Relaxed structures from a DFT study of gaseous RuF2(CO)2; name: dicarbonyldifluororuthenium

They can include metastable forms and fragments. An ion may have rearranged or come apart. Learned potentials proposed many of the starting structures.

The neutral form of RuF2(CO)2 (2 C, 2 F, 2 O and 1 Ru atoms, singlet), relaxed in ωB97X-D3(BJ):
7
pbc="F F F"
Ru -0.661 -0.488 0.203
F -1.474 0.367 1.732
F -0.636 -1.929 -1.083
C -0.354 0.931 -0.872
O -0.152 1.823 -1.547
C 1.087 -0.387 0.647
O 2.189 -0.318 0.92

The cation of RuF2(CO)2 (2 C, 2 F, 2 O and 1 Ru atoms, charge +1, quartet), relaxed in ωB97X-D3(BJ):
7
pbc="F F F"
Ru 0 0 0
F -0.451 1.101 1.378
F 0.451 -1.102 -1.378
C -1.214 1.141 -1.307
O -1.852 1.741 -1.993
C 1.215 -1.141 1.307
O 1.853 -1.741 1.993

The anion of RuF2(CO)2 (2 C, 2 F, 2 O and 1 Ru atoms, charge -1, doublet), relaxed in ωB97X-D3(BJ):
7
pbc="F F F"
Ru -0.407 -0.39 0.075
F -2.349 -0.581 -0.371
F -0.556 -2.205 0.906
C -0.319 1.275 -0.702
O -0.242 2.323 -1.183
C 1.376 -0.261 0.506
O 2.497 -0.162 0.769
